Relaxed surfaces of MnBaO2 (P3121)

Miller indices refer to the conventional cell with roughly a = 6.0 Å, c = 7.0 Å. A slab's termination, or an adsorbate's site, needn't be the most stable one. Unless it was free, the lattice is the bulk crystal's, which may come from another functional.

A (01-12) slab (24 Ba, 24 Mn and 48 O atoms), relaxed in r2SCAN+U:
96
Lattice="5.9241 0 0 0 24.7485 0 0 0 27.0805" pbc="T T F"
O 3.236 2.61 8.307
O 3.236 14.984 8.307
O 0.812 10.93 8.58
O 0.812 23.305 8.58
Ba 1.959 4.579 8.99
Ba 1.959 16.953 8.99
Ba 1.965 0.731 9.232
Mn 5.011 10.741 9.228
Ba 1.965 13.106 9.232
Mn 5.011 23.115 9.228
Mn 5.132 6.876 9.422
Ba 2.028 8.986 9.377
Mn 5.132 19.251 9.422
Ba 2.028 21.36 9.377
Mn 4.686 3.035 9.467
O 4.458 5.133 9.45
O 4.721 8.732 9.52
Mn 4.686 15.41 9.467
O 4.458 17.507 9.45
O 4.721 21.106 9.52
O 0.546 2.814 10.303
O 0.546 15.189 10.303
O 3.64 11.316 10.45
O 3.64 23.691 10.45
O 0.876 6.66 10.565
O 0.876 19.034 10.565
O 3.621 2.921 11.331
O 3.621 15.295 11.331
Mn 1.786 2.599 11.937
O 1.666 9.253 11.939
Mn 1.786 14.973 11.937
O 1.666 21.628 11.939
Ba 5.07 4.888 12.131
Mn 2.334 11.112 12.051
Ba 5.07 17.263 12.131
Mn 2.334 23.486 12.051
O 1.62 0.561 12.237
Ba 4.885 0.836 12.169
Mn 1.818 7.225 12.234
Ba 4.945 9 12.207
O 1.62 12.935 12.237
Ba 4.885 13.211 12.169
Mn 1.818 19.599 12.234
Ba 4.945 21.375 12.207
O 3.533 6.943 13.198
O 3.533 19.317 13.198
O 0.753 3.192 13.526
O 0.753 15.566 13.526
O 3.715 10.86 13.555
O 3.715 23.234 13.555
O 0.57 7.108 13.882
O 0.57 19.483 13.882
O 4.582 1.116 14.843
Mn 4.78 6.826 14.846
O 4.582 13.49 14.843
Mn 4.78 19.2 14.846
Ba 1.923 0.841 14.912
Ba 1.983 5.051 14.873
Ba 2.108 9.163 14.95
Ba 1.923 13.215 14.912
Ba 1.983 17.425 14.873
Ba 2.108 21.537 14.95
Mn 5.296 2.939 15.029
Mn 5.296 15.314 15.029
O 4.628 4.798 15.141
Mn 4.748 11.452 15.143
O 4.628 17.172 15.141
Mn 4.748 23.827 15.143
O 0.659 11.13 15.749
O 0.659 23.504 15.749
O 3.838 7.392 16.516
O 3.838 19.766 16.516
O 0.678 2.735 16.631
O 0.678 15.109 16.631
O 3.508 11.237 16.777
O 3.508 23.611 16.777
O 1.759 5.319 17.56
O 1.496 8.918 17.63
Mn 1.724 11.016 17.614
O 1.759 17.693 17.56
O 1.496 21.293 17.63
Mn 1.724 23.39 17.614
Ba 4.99 5.066 17.704
Mn 2.17 7.175 17.658
Ba 4.99 17.44 17.704
Mn 2.17 19.549 17.658
Ba 4.928 0.946 17.848
Ba 4.927 13.32 17.848
Mn 2.049 3.31 17.852
Mn 2.049 15.685 17.852
Ba 4.921 9.472 18.091
Ba 4.921 21.847 18.091
O 3.774 3.121 18.5
O 3.774 15.495 18.5
O 0.274 11.441 18.773
O 0.274 23.815 18.773

A (0001) slab (12 Ba, 12 Mn and 24 O atoms), relaxed in r2SCAN+U:
48
Lattice="5.9241 0 0 0 10.2609 0 0 0 29.6327" pbc="T T F"
Ba 2.249 0.094 7.914
O 3.344 2.339 8.248
O 0.874 8.403 8.561
Mn 1.957 3.199 9.142
Mn 5.055 8.352 9.232
O 3.689 9.588 9.847
Ba 4.836 1.818 10.236
O 0.934 4.402 10.178
Ba 2.001 6.843 10.197
O 1.476 1.471 10.265
O 4.693 6.884 10.559
Mn 5.31 5.154 11.303
Mn 2.277 10.207 11.269
O 4.488 3.577 12.22
O 1.627 8.606 12.224
Ba 1.841 3.335 12.534
Ba 4.868 8.516 12.599
O 3.597 0.668 12.695
O 0.663 5.701 12.871
Mn 4.634 2.07 13.638
Mn 1.744 7.143 13.652
O 0.452 2.225 14.555
O 3.488 7.343 14.565
Ba 1.977 0.004 14.802
Ba 4.939 5.126 14.829
O 3.414 2.904 15.076
O 0.526 8.047 15.066
Mn 1.672 3.059 15.994
Mn 4.706 8.247 15.978
O 3.625 9.689 16.761
O 0.636 4.463 16.936
Ba 1.905 6.876 17.032
Ba 4.802 1.796 17.099
O 1.526 1.553 17.411
O 4.59 6.785 17.406
Mn 2.347 10.236 18.328
Mn 5.239 5.183 18.361
O 1.73 8.506 19.073
Ba 1.873 3.312 19.396
O 4.438 3.657 19.362
Ba 4.963 8.547 19.433
O 3.895 0.728 19.453
O 0.726 5.801 19.784
Mn 2.093 7.037 20.398
Mn 4.917 1.932 20.49
O 3.836 6.987 21.07
O 0.38 2.792 21.383
Ba 5.211 5.037 21.718

A (11-22) slab (30 Ba, 30 Mn and 60 O atoms), relaxed in r2SCAN+U with the first 42 atoms held:
120
Lattice="10.2609 0 0 0 18.2133 0 0 0 27.0005" pbc="T T F"
Mn 3.099 7.943 11.58
Mn 3.099 17.049 11.58
Ba 8.487 3.293 11.693
Ba 8.487 12.399 11.693
O 7.363 5.707 11.985
O 7.363 14.814 11.985
Mn 2.031 4.265 12.33
Mn 2.031 13.372 12.33
O 1.626 0.024 12.399
O 2.898 6.136 12.352
Ba 6.904 8.721 12.443
O 1.626 9.13 12.399
O 2.898 15.242 12.352
Ba 6.904 17.828 12.443
O 5.737 2.363 13.212
O 5.737 11.47 13.212
Ba 5.13 4.972 13.277
Ba 5.13 14.079 13.277
Mn 0 0.225 13.502
O 8.635 1.346 13.532
Mn 0 9.332 13.502
O 8.635 10.453 13.532
O 9.655 7.363 13.595
O 9.655 16.47 13.595
Mn 8.229 6.016 13.83
Mn 8.229 15.123 13.83
Ba 3.357 1.366 13.943
Ba 3.357 10.472 13.943
O 2.232 3.78 14.234
O 2.232 12.887 14.234
Mn 7.162 2.338 14.58
O 8.029 4.209 14.601
O 6.756 7.203 14.649
Mn 7.162 11.445 14.58
O 8.029 13.315 14.601
O 6.756 16.31 14.649
Ba 1.774 6.795 14.693
Ba 1.774 15.901 14.693
O 0.606 0.436 15.462
Ba 0 3.045 15.526
O 0.606 9.543 15.462
Ba 0 12.152 15.526
Ba 6.763 3.817 8.008
Ba 6.763 12.924 8.008
O 1.749 3.452 8.426
O 1.749 12.559 8.426
O 5.598 5.867 8.834
O 5.598 14.974 8.834
Mn 10.254 3.903 9.037
Ba 5.011 8.405 8.965
Mn 10.254 13.01 9.037
Ba 5.011 17.512 8.965
O 8.536 4.889 9.181
O 8.536 13.996 9.181
Mn 8.17 0.778 9.419
Mn 8.17 9.884 9.419
Ba 3.138 5.153 9.489
Ba 3.138 14.26 9.489
O 9.582 1.991 9.621
O 2.578 7.822 9.621
O 9.581 11.098 9.621
O 2.578 16.928 9.621
O 6.491 1.932 9.699
O 6.491 11.039 9.699
Ba 1.818 1.442 10.02
Mn 7.192 6.153 10.043
O 7.708 8.123 9.994
Ba 1.818 10.549 10.02
Mn 7.192 15.26 10.043
O 7.708 17.229 9.994
O 0.527 4.481 11.05
Ba 0.019 6.948 10.966
O 0.527 13.588 11.05
Ba 0.019 16.055 10.966
Mn 5.121 2.115 11.219
Mn 5.121 11.221 11.219
O 4.625 0.122 11.346
O 3.482 3.209 11.304
O 4.625 9.228 11.346
O 3.482 12.315 11.304
O 3.504 8.447 15.689
O 3.504 17.554 15.689
Mn 5.126 7.371 15.77
Mn 5.126 16.478 15.77
O 4.464 5.421 15.859
O 4.464 14.528 15.859
Ba 8.518 8.591 16.048
Ba 8.518 17.698 16.048
Mn 3.048 4.04 16.123
Mn 3.048 13.146 16.123
O 7.258 1.843 16.506
O 7.258 10.95 16.506
O 3.063 2.161 16.589
O 3.063 11.268 16.589
Mn 2.037 0.406 16.858
Ba 6.909 4.899 16.86
O 1.491 5.263 16.934
Mn 2.037 9.513 16.858
Ba 6.909 14.005 16.86
O 1.491 14.369 16.934
O 5.734 7.417 17.788
O 5.734 16.523 17.788
Ba 4.952 0.954 17.904
O 9.131 3.677 17.881
Mn 10.101 5.402 17.94
O 8.633 6.669 17.915
Ba 4.952 10.06 17.904
O 9.131 12.783 17.881
Mn 10.101 14.508 17.94
O 8.633 15.776 17.915
Mn 8.26 2.049 18.322
Mn 8.26 11.156 18.322
Ba 3.31 6.62 18.369
Ba 3.31 15.727 18.369
O 2.784 8.855 18.525
O 2.784 17.962 18.525
Mn 7.362 7.787 18.899
Mn 7.362 16.893 18.899
O 7.435 0.567 19.133
O 7.435 9.674 19.133

A (02-21) slab (18 Ba, 18 Mn and 36 O atoms, net moment 2 μB), relaxed in r2SCAN+U with the first 26 atoms held:
72
Lattice="5.9241 0 0 -2.9621 14.7535 0 0 0 29.9295" pbc="T T F"
Mn -1.173 9.346 12.409
Mn 2.346 14.376 12.71
Mn 1.789 4.652 13.011
O 3.551 3.906 13.503
O -2.228 13.242 13.778
O 4.601 1.004 13.932
Ba -1.024 6.194 13.853
O 1.639 6.51 13.894
Ba 2.048 11.134 13.913
Ba 1.938 1.32 13.972
O 3.697 9.026 14.048
O 0.589 3.608 14.323
Mn 4.751 2.862 14.814
Mn 2.346 7.891 15.115
Mn -1.173 12.921 15.417
O 0.589 12.174 15.908
O 3.697 6.757 16.183
O 1.639 0.025 16.299
Ba 2.048 4.649 16.318
O 1.639 9.273 16.337
Ba 1.938 14.462 16.258
Ba -1.024 9.589 16.378
O 3.697 2.541 16.453
O -2.373 11.877 16.728
Mn 1.789 11.131 17.219
Mn 2.346 1.407 17.52
Mn -0.956 12.39 7.994
Mn 4.693 2.921 8.538
O 0.595 2.464 8.874
Ba 1.755 4.768 8.967
O 0.474 11.587 9.117
O -1.367 13.93 9.101
O 4.299 4.696 9.228
Ba -0.721 9.225 9.218
Ba 1.893 14.172 9.171
O 0.721 7.18 9.329
O 3.671 1.625 9.607
Mn 1.745 1.107 9.816
Mn -0.704 6.087 10.312
Mn 1.792 11.128 10.556
O 3.551 10.362 11.037
O 0.701 4.969 11.384
Ba -1.018 12.697 11.44
O -1.345 7.506 11.533
O 1.688 12.977 11.479
O 0.783 0.705 11.61
Ba 5.076 2.827 11.598
Ba 1.934 7.772 11.569
O 0.584 10.061 11.845
Mn -1.161 6.458 17.801
O 0.609 5.738 18.309
Ba -0.888 12.914 18.64
O 3.73 0.229 18.67
Ba 1.939 7.998 18.665
O -1.35 8.308 18.654
O 1.671 2.79 18.75
Ba 4.88 3.159 18.8
O 0.68 10.804 18.833
O 3.604 5.456 19.161
Mn 1.843 4.694 19.603
Mn -0.715 9.647 19.941
Mn 1.624 14.7 20.373
O 4.809 1.678 20.839
O -2.523 14.109 20.837
O 0.718 8.584 20.914
Ba -0.661 6.394 21.049
O -1.606 11.084 21.021
O 0.687 4.351 21.126
O 0.542 13.281 21.099
Ba 1.423 1.887 21.213
Ba 1.76 10.985 21.204
Mn -1.268 12.883 21.671

A (11-21) slab (24 Ba, 24 Mn and 48 O atoms), relaxed in r2SCAN+U with the first 38 atoms held:
96
Lattice="10.2609 0 0 0 15.0479 0 0 0 26.4107" pbc="T T F"
Mn 3.099 5.653 11.25
Mn 8.229 13.177 11.25
O 1.626 7.032 11.676
O 6.756 14.556 11.676
O 0.606 1.983 11.753
Ba 6.904 6.655 11.84
O 5.737 9.507 11.753
Ba 1.774 14.178 11.84
O 7.363 3.641 12.304
O 2.232 11.165 12.304
O 3.504 1.108 12.362
O 8.635 8.632 12.362
O 2.898 4.16 12.526
O 8.029 11.684 12.526
Mn 5.13 0.03 12.669
Ba 8.487 1.25 12.748
Mn 0 7.554 12.669
Ba 3.357 8.774 12.748
Mn 2.031 2.368 13.065
Mn 7.162 9.892 13.065
O 9.655 5.703 13.346
O 4.524 13.227 13.346
Ba 5.13 3.326 13.757
Ba 0 10.85 13.757
Mn 8.229 4.487 13.973
Mn 3.099 12.011 13.973
O 6.756 5.866 14.399
O 1.626 13.39 14.399
O 5.737 0.817 14.476
O 0.606 8.341 14.476
Ba 1.774 5.488 14.563
Ba 6.904 13.012 14.563
O 2.232 2.475 15.027
O 7.363 9.999 15.027
O 3.504 7.466 15.085
O 8.635 14.99 15.085
O 8.029 2.994 15.249
O 2.898 10.518 15.249
Ba 4.924 5.335 8.614
Ba 10.055 12.859 8.614
Mn 7.959 6.734 8.752
Mn 2.83 14.258 8.751
O 1.445 0.526 8.896
O 6.576 8.051 8.895
Ba 6.733 0.229 9.196
Ba 1.602 7.752 9.196
O 5.664 2.845 9.356
O 0.533 10.369 9.357
O 2.551 4.871 9.463
O 7.682 12.395 9.463
O 9.621 6.903 9.573
O 4.491 14.429 9.572
O 7.215 5.147 9.747
O 2.086 12.67 9.747
Mn 10.166 1.156 9.981
Mn 5.035 8.68 9.98
O 8.379 2.051 10.081
Ba 3.208 2.291 10.05
O 3.248 9.574 10.081
Ba 8.338 9.816 10.05
Mn 7.094 3.381 10.401
Mn 1.963 10.904 10.401
O 4.57 6.824 10.682
O 9.7 14.348 10.682
Ba 0.023 4.66 10.896
Ba 5.153 12.185 10.896
Ba 3.384 0.121 15.405
Ba 8.514 7.645 15.405
Mn 5.126 6.294 15.523
Mn 10.257 13.818 15.524
Mn 7.175 1.189 15.787
Mn 2.044 8.713 15.787
O 4.509 4.424 16.109
O 9.64 11.948 16.109
Ba 0.006 2.041 16.554
Ba 5.137 9.564 16.554
Mn 3.012 3.304 16.791
Mn 8.142 10.828 16.791
O 1.578 4.82 17.183
O 6.709 12.345 17.183
Ba 6.822 3.962 17.366
O 5.554 7.021 17.435
Ba 1.691 11.485 17.366
O 0.424 14.545 17.435
O 7.744 1.453 17.66
O 2.549 1.676 17.742
Mn 10.175 5.392 17.748
O 2.613 8.977 17.66
O 7.678 9.2 17.743
Mn 5.044 12.916 17.748
O 8.417 5.941 17.836
O 3.286 13.465 17.837
Ba 3.17 6.694 18.222
Ba 8.3 14.218 18.222
Mn 7.276 7.457 18.348
Mn 2.145 14.98 18.348
